Relaxed structures from a DFT study of gaseous InH(OEt); name: ethoxohydridoindium

They can include metastable forms and fragments. An ion may have rearranged or come apart. Learned potentials proposed many of the starting structures.

The neutral form of InH(OEt) (2 C, 6 H, 1 In and 1 O atoms, doublet), relaxed in ωB97X-D3(BJ):
10
pbc="F F F"
In -1.263 -1.24 -1.66
H -2.42 -0.831 -2.918
C 0.157 0.161 1.279
C 0.803 0.348 -0.086
O -0.136 0.323 -1.133
H 0.895 0.246 2.082
H -0.618 0.916 1.436
H -0.308 -0.829 1.351
H 1.581 -0.416 -0.232
H 1.308 1.322 -0.119

The cation of InH(OEt) (2 C, 6 H, 1 In and 1 O atoms, charge +1, singlet), relaxed in ωB97X-D3(BJ):
10
pbc="F F F"
In -1.255 -0.491 -1.595
H -2.754 -1.038 -1.98
C 0.004 0.03 1.017
C 1.032 0.366 -0.044
O 0.507 0.146 -1.372
H 0.381 0.189 2.03
H -0.885 0.674 0.917
H -0.281 -1.033 0.961
H 1.921 -0.26 0.055
H 1.33 1.415 0.011

The anion of InH(OEt) (2 C, 6 H, 1 In and 1 O atoms, charge -1, singlet), relaxed in ωB97X-D3(BJ):
10
pbc="F F F"
In -0.309 -1.48 -2.291
H -1.77 -1.58 -1.065
C 0.525 0.023 1.051
C -0.024 0.759 -0.175
O 0.484 0.255 -1.359
H 0.16 0.464 1.988
H 0.209 -1.025 1.015
H 1.62 0.054 1.048
H 0.233 1.834 -0.075
H -1.127 0.695 -0.136
